Relaxed structures: P-3m1 TiS2(0001) on R-3m B6O(0001)

7 cells of TiS2(0001) on 3 of B6O(0001), with [5-4-10] along [1-100]; the film is strained by +3.1% and +3.1% in the plane and −2.0% along its normal. The learned potential PET-MAD placed the film on the substrate, for up to three pairs of terminations. DFT then relaxed up to 6 Å on each side of the interface, with the rest of the substrate held and the rest of the film rigid, and the same atoms of each slab alone.

The interface (144 B, 24 O, 56 S and 28 Ti atoms), relaxed in r2SCAN+rVV10:
252
Lattice="0 9.3058 0 -8.0591 -4.6529 0 0 0 50.4" pbc="T T F"
B -6.19 -3.572 7.106
B -5.372 -2.159 7.106
B -7.245 1.081 7.105
B -3.503 1.081 7.106
B -1.873 1.081 7.105
B -2.686 2.494 7.106
B -4.559 5.734 7.105
B -0.817 5.734 7.106
B 0.001 7.147 7.106
O -2.686 -1.55 7.851
O -5.372 3.103 7.851
O 0.001 3.103 7.851
B -6.801 -2.275 8.064
B -3.942 -2.275 8.059
B -2.686 -0.099 8.06
B -6.628 2.378 8.059
B -4.114 2.378 8.064
B -1.255 2.378 8.059
B -5.372 4.554 8.06
B 0 4.554 8.06
B -1.428 7.03 8.064
B -6.802 -3.925 8.721
B -5.373 -1.45 8.721
B -6.628 0.726 8.718
B -4.115 0.728 8.721
B -1.255 0.726 8.718
B -2.687 3.203 8.721
B -3.941 5.379 8.718
B -1.429 5.381 8.721
B 0 7.856 8.721
O -5.372 0.001 9.011
O 0 0.001 9.011
O -2.686 4.654 9.011
B -6.254 -2.591 9.753
B -4.49 -2.591 9.752
B -8.058 0.533 9.753
B -2.685 0.533 9.753
B -7.177 2.062 9.752
B -3.568 2.061 9.753
B -1.804 2.062 9.752
B -5.371 5.186 9.753
B -0.882 6.714 9.753
B -7.169 -2.065 11.06
B -3.576 -2.065 11.06
B -2.686 -0.523 11.06
B -6.263 2.588 11.06
B -4.483 2.588 11.06
B -0.89 2.588 11.06
B -5.373 4.13 11.06
B 0 4.13 11.06
B -1.796 7.241 11.06
O -5.373 0 11.892
O 0 0 11.892
O -2.686 4.653 11.892
B -6.647 -0.736 12.118
B -4.098 -0.736 12.118
B -1.275 -0.736 12.118
B -5.373 1.472 12.118
B 0 1.472 12.118
B -6.784 3.917 12.118
B -3.961 3.917 12.118
B -1.412 3.917 12.118
B -2.686 6.125 12.118
B -6.647 -2.366 12.764
B -4.098 -2.366 12.764
B -2.686 0.079 12.764
B -6.784 2.287 12.764
B -3.961 2.287 12.764
B -1.412 2.287 12.764
B -5.373 4.732 12.764
B 0 4.732 12.764
B -1.275 6.94 12.764
O -5.373 -3.102 12.991
O -2.686 1.551 12.991
O 0 6.204 12.991
B -7.169 -1.037 13.822
B -3.576 -1.037 13.822
B -1.796 -1.037 13.822
B -5.373 2.074 13.822
B 0 2.074 13.822
B -6.263 3.616 13.822
B -4.483 3.616 13.822
B -0.89 3.616 13.822
B -2.686 6.727 13.822
B -6.263 -0.514 15.147
B -4.483 -0.514 15.147
B -0.89 -0.514 15.147
B -5.373 1.028 15.147
B 0 1.028 15.147
B -7.169 4.139 15.147
B -3.576 4.139 15.147
B -1.796 4.139 15.147
B -2.686 5.681 15.147
O -5.373 -3.102 15.978
O -2.686 1.551 15.978
O 0 6.204 15.978
B -6.647 -3.838 16.205
B -5.373 -1.63 16.205
B -6.784 0.815 16.205
B -3.961 0.815 16.205
B -1.412 0.815 16.205
B -2.686 3.023 16.205
B -4.098 5.468 16.205
B -1.275 5.468 16.205
B 0 7.676 16.205
B -6.784 -0.815 16.851
B -3.961 -0.815 16.851
B -1.412 -0.815 16.851
B -5.373 1.63 16.851
B 0 1.63 16.851
B -6.647 3.838 16.851
B -4.098 3.838 16.851
B -1.275 3.838 16.851
B -2.686 6.283 16.851
O -2.686 -1.551 17.078
O -5.373 3.102 17.078
O 0 3.102 17.078
B -5.371 -1.027 17.906
B -6.263 0.512 17.906
B -4.484 0.515 17.906
B -0.889 0.517 17.899
B -2.691 3.625 17.921
B -7.167 5.164 17.9
B -3.574 5.171 17.921
B -1.794 5.163 17.921
B -0.003 8.277 17.899
B -6.264 -3.612 19.219
B -5.381 -2.069 19.234
B -7.16 1.042 19.233
B -3.577 1.027 19.232
B -1.799 1.034 19.218
B -8.055 2.578 19.218
B -2.695 2.571 19.252
B -4.485 5.702 19.254
B -0.878 5.686 19.253
O -5.355 3.108 20.026
O -0.014 3.114 20.026
O -2.689 7.736 20.026
B -6.807 -2.285 20.276
B -3.966 -2.273 20.313
B -8.044 -0.082 20.312
B -2.677 -0.1 20.274
B -6.633 2.384 20.275
B -4.107 2.355 20.31
B -1.271 2.368 20.282
B -5.372 4.57 20.283
B -1.415 7.02 20.283
B -6.805 -3.91 20.892
B -5.419 -1.465 20.924
B -4.082 0.693 20.922
B -1.271 0.713 20.89
B -6.618 0.772 20.923
B -8.041 3.195 20.891
B -2.696 3.181 20.968
B -3.956 5.398 20.97
B -1.406 5.38 20.97
O 0 -0.001 21.129
O -2.686 4.653 21.126
O -5.372 0 21.161
B -6.336 -2.598 21.954
B -4.591 -2.551 22.001
B -2.643 0.465 21.951
B -7.972 0.597 21.999
B -3.555 1.954 21.997
B -1.791 2.008 21.953
B -7.14 2.132 21.953
B -5.424 5.199 21.956
B -0.844 6.751 21.954
S -0.976 2.068 23.618
S -5.777 4.457 23.621
S -1.304 7.432 23.617
S -4.336 -1.826 23.714
S -7.469 0.014 23.711
S -4.303 1.808 23.712
S -2.683 4.655 24.008
Ti -2.291 0.177 24.347
Ti -6.769 -2.765 24.351
Ti -7.071 2.583 24.353
Ti -5.367 0.004 25.16
Ti -4.167 3.569 25.49
Ti -1.01 3.906 25.49
Ti -2.881 6.478 25.494
S -8.057 -4.652 25.564
S -6.89 -1.353 26.335
S -3.434 -0.637 26.342
S -5.783 1.993 26.342
S -2.411 2.494 26.596
S -4.688 5.494 26.592
S -0.951 5.969 26.589
S -4.987 -1.992 29.45
S -7.289 0.667 29.45
S -3.836 1.332 29.45
S -0.382 1.996 29.45
S -6.138 3.991 29.45
S -2.684 4.655 29.45
S -1.533 7.979 29.45
Ti -6.522 -3.322 30.812
Ti -5.37 0.002 30.812
Ti -1.917 0.667 30.812
Ti -7.673 2.661 30.812
Ti -4.219 3.325 30.812
Ti -0.765 3.99 30.812
Ti -3.068 6.649 30.812
S -8.057 -4.651 32.173
S -6.906 -1.328 32.173
S -3.452 -0.663 32.173
S -5.755 1.996 32.173
S -2.301 2.66 32.173
S -4.603 5.319 32.173
S -1.149 5.984 32.173
S -4.987 -1.992 35.058
S -7.289 0.667 35.058
S -3.836 1.332 35.058
S -0.382 1.996 35.058
S -6.138 3.991 35.058
S -2.684 4.655 35.058
S -1.533 7.979 35.058
Ti -6.522 -3.322 36.42
Ti -5.37 0.002 36.42
Ti -1.917 0.667 36.42
Ti -7.673 2.661 36.42
Ti -4.219 3.325 36.42
Ti -0.765 3.99 36.42
Ti -3.068 6.649 36.42
S -8.057 -4.651 37.782
S -6.906 -1.328 37.782
S -3.452 -0.663 37.782
S -5.755 1.996 37.782
S -2.301 2.66 37.782
S -4.603 5.319 37.782
S -1.149 5.984 37.782
S -4.989 -1.988 40.661
S -7.291 0.671 40.661
S -3.838 1.335 40.661
S -0.384 2 40.661
S -6.14 3.994 40.661
S -2.686 4.659 40.661
S -1.535 7.982 40.661
Ti -6.512 -3.319 42.018
Ti -5.361 0.004 42.018
Ti -1.907 0.669 42.018
Ti -7.663 2.663 42.018
Ti -4.21 3.328 42.018
Ti -0.756 3.992 42.018
Ti -3.058 6.651 42.018
S -8.058 -4.648 43.378
S -6.906 -1.325 43.378
S -3.452 -0.66 43.378
S -5.755 1.999 43.378
S -2.301 2.664 43.378
S -4.604 5.322 43.378
S -1.15 5.987 43.378

The strained slab of P-3m1 TiS2(0001) alone (56 S and 28 Ti atoms), relaxed in r2SCAN+rVV10:
84
Lattice="0 9.3058 0 -8.0591 -4.6529 0 0 0 33.6" pbc="T T F"
S -4.989 -1.996 7.035
S -7.292 0.662 7.032
S -3.84 1.328 7.032
S -0.383 1.994 7.032
S -6.141 3.986 7.032
S -2.687 4.651 7.033
S -1.537 7.977 7.031
Ti -6.515 -3.344 8.393
Ti -5.364 -0.019 8.406
Ti -1.906 0.657 8.389
Ti -7.674 2.644 8.387
Ti -4.213 3.301 8.396
Ti -0.76 3.979 8.394
Ti -3.067 6.629 8.396
S -6.909 -1.331 9.755
S -3.453 -0.666 9.756
S -0.001 0 9.753
S -5.757 1.995 9.755
S -2.302 2.657 9.754
S -4.605 5.317 9.755
S -1.151 5.981 9.756
S -4.984 -1.995 12.641
S -7.286 0.664 12.641
S -3.832 1.328 12.641
S -0.378 1.993 12.641
S -6.135 3.987 12.641
S -2.681 4.652 12.641
S -1.53 7.975 12.641
Ti -6.519 -3.325 14.003
Ti -5.367 -0.002 14.003
Ti -1.913 0.663 14.003
Ti -7.67 2.657 14.003
Ti -4.216 3.322 14.003
Ti -0.762 3.987 14.003
Ti -3.065 6.646 14.003
S -6.903 -1.331 15.364
S -3.449 -0.666 15.364
S -5.751 1.992 15.364
S -2.297 2.657 15.364
S -8.054 4.651 15.364
S -4.6 5.316 15.364
S -1.146 5.981 15.364
S -4.984 -1.995 18.249
S -7.286 0.664 18.249
S -3.832 1.328 18.249
S -0.378 1.993 18.249
S -6.135 3.987 18.249
S -2.681 4.652 18.249
S -1.53 7.975 18.249
Ti -6.519 -3.325 19.611
Ti -5.367 -0.002 19.611
Ti -1.913 0.663 19.611
Ti -7.67 2.657 19.611
Ti -4.216 3.322 19.611
Ti -0.762 3.987 19.611
Ti -3.065 6.646 19.611
S -6.903 -1.331 20.973
S -3.449 -0.666 20.973
S -5.751 1.992 20.973
S -2.297 2.657 20.973
S -8.054 4.651 20.973
S -4.6 5.316 20.973
S -1.146 5.981 20.973
S -4.986 -1.992 23.852
S -7.288 0.667 23.852
S -3.834 1.332 23.852
S -0.381 1.997 23.852
S -6.137 3.991 23.852
S -2.683 4.655 23.852
S -1.532 7.979 23.852
Ti -6.509 -3.323 25.209
Ti -5.358 0.001 25.209
Ti -1.904 0.665 25.209
Ti -7.66 2.66 25.209
Ti -4.206 3.324 25.209
Ti -0.752 3.989 25.209
Ti -3.055 6.648 25.209
S -6.903 -1.328 26.569
S -3.449 -0.663 26.569
S -5.752 1.996 26.569
S -2.298 2.66 26.569
S -8.054 4.654 26.569
S -4.601 5.319 26.569
S -1.147 5.984 26.569
